Relaxed structures: I4/mcm Cr5B3(001) on I41/amd YSi2(001)

1 cell of Cr5B3(001) on 2 of YSi2(001), with [010] along [1-10]; the film is strained by +3.4% and +3.4% in the plane and −1.7% along its normal. The learned potential PET-MAD placed the film on the substrate, for up to three pairs of terminations. DFT then relaxed up to 6 Å on each side of the interface, with the rest of the substrate held and the rest of the film rigid, and the same atoms of each slab alone.

The interface (18 B, 30 Cr, 16 Si and 8 Y atoms), relaxed in r2SCAN+rVV10:
72
Lattice="3.9527 3.9527 0 -3.9527 3.9527 0 0 0 40.96" pbc="T T F"
Si -1.973 3.947 6.751
Si 1.979 3.947 6.751
Y 0.004 1.974 7.847
Y 0.004 5.926 7.847
Si -1.973 3.949 9.038
Si 1.98 3.949 9.038
Si -1.973 1.973 10.287
Si -1.973 5.926 10.287
Y 0 3.951 11.479
Y 0 7.904 11.479
Si -1.976 1.976 12.596
Si 1.976 1.976 12.596
Si 0 1.976 13.848
Si 0 5.929 13.848
Y 1.975 3.943 15.015
Y -1.977 3.961 15.015
Si -0.023 1.975 16.194
Si 0.021 5.928 16.194
Si -0.002 3.951 17.425
Si 3.951 3.951 17.425
Y 1.974 1.974 18.522
Y 1.974 5.927 18.537
Si -0.002 3.95 19.889
Si 3.95 3.95 19.889
Cr -0.524 1.974 21.189
Cr 1.974 3.433 21.189
Cr -1.979 4.468 21.189
Cr 0.519 5.927 21.189
B 1.075 1.974 22.509
B -1.979 2.873 22.512
B 1.974 5.027 22.512
B -1.08 5.926 22.509
Cr -0.003 3.95 22.59
Cr 3.95 3.95 22.59
Cr -0.63 1.974 23.97
Cr 1.974 3.323 23.971
Cr -1.979 4.578 23.971
Cr 0.624 5.927 23.97
B -0.003 3.95 24.968
B 3.95 3.95 24.968
Cr 0.614 1.973 25.975
Cr -1.979 3.333 25.974
Cr 1.973 4.565 25.974
Cr -0.619 5.928 25.974
B -1.052 1.975 27.39
B 1.973 2.901 27.39
Cr -0.003 3.95 27.389
Cr 3.95 3.952 27.389
B -1.977 4.998 27.389
B 1.047 5.925 27.39
Cr 0.615 1.974 28.805
Cr -1.981 3.334 28.805
Cr 1.974 4.564 28.805
Cr -0.616 5.926 28.805
B -0.003 3.95 29.808
B 3.949 3.95 29.807
Cr -0.618 1.975 30.819
Cr 1.974 3.336 30.818
Cr -1.98 4.564 30.82
Cr 0.611 5.927 30.819
Cr -0.004 3.951 32.124
Cr 3.949 3.95 32.124
B 1.074 1.973 32.294
B -1.98 2.873 32.294
B 1.973 5.026 32.294
B -1.08 5.926 32.294
Cr -0.524 1.974 33.659
Cr 1.974 3.427 33.66
Cr -1.979 4.472 33.659
Cr 0.518 5.928 33.659
B 3.95 3.95 34.248
B -0.004 3.951 34.248

The strained slab of I4/mcm Cr5B3(001) alone (18 B and 30 Cr atoms), relaxed in r2SCAN+rVV10:
48
Lattice="3.9527 3.9527 0 -3.9527 3.9527 0 0 0 26.88" pbc="T T F"
Cr -0.586 1.972 6.952
Cr 1.971 3.367 6.952
Cr -1.982 4.529 6.953
Cr 0.578 5.925 6.952
B 1.055 1.972 8.23
B -1.98 2.889 8.231
Cr -0.004 3.948 8.188
Cr 3.949 3.949 8.188
B 1.973 5.008 8.23
B -1.063 5.925 8.229
Cr -0.626 1.972 9.672
Cr 1.972 3.326 9.672
Cr -1.98 4.571 9.672
Cr 0.617 5.925 9.671
B -0.004 3.948 10.653
B 3.949 3.949 10.653
Cr 0.612 1.972 11.675
Cr -1.98 3.332 11.674
Cr 1.972 4.563 11.674
Cr -0.62 5.926 11.674
B -1.053 1.973 13.09
B 1.972 2.9 13.089
Cr -0.005 3.948 13.089
Cr 3.949 3.95 13.088
B -1.979 4.996 13.089
B 1.045 5.923 13.09
Cr 0.613 1.972 14.505
Cr -1.982 3.332 14.505
Cr 1.973 4.562 14.505
Cr -0.618 5.924 14.505
B -0.004 3.948 15.508
B 3.947 3.948 15.507
Cr -0.619 1.974 16.519
Cr 1.973 3.335 16.518
Cr -1.981 4.562 16.519
Cr 0.61 5.925 16.519
Cr -0.005 3.949 17.824
Cr 3.948 3.949 17.824
B 1.073 1.971 17.994
B -1.982 2.871 17.994
B 1.972 5.024 17.994
B -1.081 5.924 17.993
Cr -0.525 1.972 19.359
Cr 1.972 3.425 19.36
Cr -1.98 4.471 19.359
Cr 0.516 5.926 19.359
B -0.005 3.949 19.948
B -0.004 7.901 19.948

The interface (18 B, 30 Cr, 16 Si and 8 Y atoms), relaxed in r2SCAN+rVV10:
72
Lattice="3.9527 3.9527 0 -3.9527 3.9527 0 0 0 40.96" pbc="T T F"
Si -1.973 3.947 6.572
Si 1.979 3.947 6.572
Y 0.004 1.974 7.668
Y 0.004 5.926 7.668
Si -1.973 3.949 8.86
Si 1.98 3.949 8.86
Si -1.973 1.973 10.109
Si -1.973 5.926 10.109
Y 0 3.951 11.3
Y 0 7.904 11.3
Si -1.976 1.976 12.418
Si 1.976 1.976 12.418
Si 0 1.976 13.67
Si 0 5.929 13.67
Y -1.974 3.959 14.789
Y 1.975 3.954 14.833
Si -0.02 1.946 16.008
Si 0.005 5.988 16.002
Si -0.076 3.95 17.208
Si -3.863 3.997 17.387
Y 2.062 2.12 18.209
Y 1.887 5.79 18.276
Si -0.541 3.873 19.577
Si 0.229 1.585 20.183
B 0.284 5.613 20.511
Cr -1.732 2.272 21.334
Cr -1.665 5.065 21.335
Cr 0.887 3.675 21.378
Cr -0.301 7.515 21.36
B 2.267 2.726 22.717
B -0.771 3.645 22.709
B -2.609 3.662 22.684
B 2.29 4.572 22.697
Cr 0.291 1.671 22.768
Cr 0.296 5.623 22.775
Cr -1.685 2.304 24.139
Cr 0.917 3.642 24.147
Cr 3.624 3.655 24.145
Cr -1.689 4.992 24.145
B 0.292 1.673 25.15
B 0.293 5.624 25.152
Cr 2.268 2.288 26.154
Cr -3.044 3.649 26.155
Cr -0.324 3.65 26.153
Cr 2.269 5.009 26.153
Cr 0.292 1.673 27.569
B -1.682 2.721 27.569
B 1.342 3.648 27.569
B 3.196 3.651 27.57
B -1.685 4.577 27.569
Cr 0.292 5.627 27.568
Cr 2.269 2.287 28.984
Cr -3.043 3.65 28.985
Cr -0.321 3.649 28.985
Cr 2.267 5.01 28.985
B 0.293 1.673 29.982
B 0.292 5.625 29.975
Cr -1.677 2.29 30.98
Cr 0.909 3.642 30.98
Cr 3.627 3.657 30.98
Cr -1.691 5.008 30.979
Cr 0.292 5.626 32.32
B 2.257 2.738 32.437
B -0.775 3.637 32.438
B -2.595 3.659 32.439
B 2.28 4.558 32.438
Cr 0.292 1.673 32.496
Cr -1.757 2.25 33.758
Cr 0.872 3.726 33.759
Cr -1.611 5.044 33.759
Cr -0.291 7.527 33.759
B 0.291 5.626 34.451

The strained slab of I4/mcm Cr5B3(001) alone (18 B and 30 Cr atoms), relaxed in r2SCAN+rVV10:
48
Lattice="3.9527 3.9527 0 -3.9527 3.9527 0 0 0 26.88" pbc="T T F"
B 0.304 5.625 6.533
Cr -1.744 2.232 7.26
Cr 0.864 3.721 7.26
Cr -1.6 5.065 7.26
Cr -0.256 7.529 7.26
Cr 0.304 1.673 8.569
B 2.269 2.738 8.553
B -0.761 3.638 8.553
B -2.583 3.66 8.553
B 2.291 4.56 8.553
Cr 0.304 5.625 8.67
Cr -1.657 2.304 10.024
Cr 0.936 3.633 10.024
Cr 3.625 3.664 10.024
Cr -1.688 4.993 10.024
B 0.304 1.672 11.028
B 0.304 5.626 11.016
Cr 2.28 2.288 12.025
Cr -3.033 3.649 12.026
Cr -0.312 3.65 12.024
Cr 2.28 5.008 12.024
Cr 0.303 1.672 13.439
B -1.671 2.72 13.44
B 1.353 3.647 13.44
B 3.208 3.65 13.441
B -1.673 4.577 13.44
Cr 0.304 5.627 13.439
Cr 2.281 2.287 14.855
Cr -3.031 3.649 14.856
Cr -0.31 3.648 14.856
Cr 2.279 5.009 14.855
B 0.304 5.624 15.846
B 0.305 1.672 15.853
Cr -1.679 5.007 16.849
Cr -1.665 2.29 16.851
Cr 0.921 3.642 16.851
Cr 3.639 3.657 16.851
Cr 0.304 5.626 18.191
B 2.269 2.738 18.308
B -0.763 3.637 18.309
B -2.583 3.659 18.31
B 2.292 4.558 18.309
Cr 0.304 1.673 18.367
Cr -1.745 2.25 19.629
Cr 0.884 3.726 19.63
Cr -1.6 5.044 19.63
Cr -0.279 7.526 19.63
B 0.303 5.626 20.322
